Relaxed point defects in Li7BiS2 (Pnma)

Each is one defect in a periodic cell, named by the atoms that it adds and removes. Nearby atoms may have rearranged, and its site needn't be the most stable one. Unless it was free, the lattice is the bulk crystal's, which may come from another functional.

One S vacancy (Bi8Li56S15), relaxed in r2SCAN+rVV10:
79
Lattice="7.7099 -7.8548 0 -7.7099 -7.8548 0 0 -15.7097 -11.0999" pbc="T T T"
S 0.028 -19.603 -11.094
Li 2.3 -27.943 -10.53
Li -5.265 -23.157 -10.529
Li 2.348 -23.159 -10.529
Li 2.378 -20.059 -10.521
Li 0.875 -25.541 -9.858
Li -7.584 -21.739 -9.8
Li 0.943 -17.689 -9.798
Li 4.483 -21.661 -9.706
Li 0.168 -21.59 -9.726
Li -3.252 -21.482 -9.678
Bi -3.832 -17.701 -9.667
Bi 3.909 -17.685 -9.656
Li -1.345 -23.891 -8.975
Li -1.304 -19.276 -8.97
Li 6.397 -19.344 -8.976
Li -1.413 -16.103 -8.911
S -5.422 -21.615 -8.623
S 2.311 -21.612 -8.603
S -1.551 -21.586 -8.056
S -1.551 -13.777 -8.056
Li 2.519 -23.911 -7.676
Li -5.208 -19.31 -7.68
Li 2.539 -19.312 -7.674
Li 2.518 -16.052 -7.694
Bi 0.033 -25.53 -6.983
Li 0.608 -21.593 -6.975
Bi 0.038 -17.673 -6.97
Li 0.593 -13.763 -6.999
Li -3.7 -21.605 -6.941
Li -3.691 -13.755 -6.931
Li -2.97 -17.685 -6.776
Li 4.757 -17.673 -6.791
Li -1.499 -20.058 -6.124
Li -1.503 -15.295 -6.114
Li 6.212 -15.284 -6.13
Li -1.498 -12.207 -6.132
S 3.857 -15.706 -5.557
S -3.857 -15.714 -5.543
S -3.855 -11.782 -5.55
S 3.855 -11.782 -5.55
Li 1.498 -19.213 -4.968
Li -6.212 -16.135 -4.97
Li 1.503 -16.125 -4.986
Li 1.499 -11.361 -4.976
Li -4.757 -13.747 -4.309
Li 2.97 -13.735 -4.324
Li 3.691 -17.665 -4.169
Li 3.7 -9.815 -4.159
Li -0.593 -17.656 -4.101
Bi -0.038 -13.746 -4.129
Li -0.608 -9.827 -4.125
Bi -0.033 -5.889 -4.117
Li -2.518 -15.367 -3.406
Li -2.539 -12.108 -3.426
Li 5.208 -12.109 -3.42
Li -2.519 -7.509 -3.424
S 1.551 -17.643 -3.044
S 1.551 -9.833 -3.044
S -2.311 -9.807 -2.497
S 5.422 -9.805 -2.477
Li 1.413 -15.316 -2.189
Li -6.397 -12.076 -2.124
Li 1.304 -12.143 -2.13
Li 1.345 -7.528 -2.125
Bi -3.909 -13.735 -1.443
Bi 3.832 -13.719 -1.433
Li 3.252 -9.937 -1.422
Li -4.483 -9.758 -1.394
Li -0.168 -9.83 -1.374
Li -0.943 -13.731 -1.302
Li 7.584 -9.68 -1.3
Li -0.875 -5.878 -1.242
Li -2.378 -11.361 -0.578
Li -2.348 -8.261 -0.571
Li 5.265 -8.262 -0.571
Li -2.3 -3.477 -0.57
S -0.028 -11.817 -0.006
S 0 -7.855 0
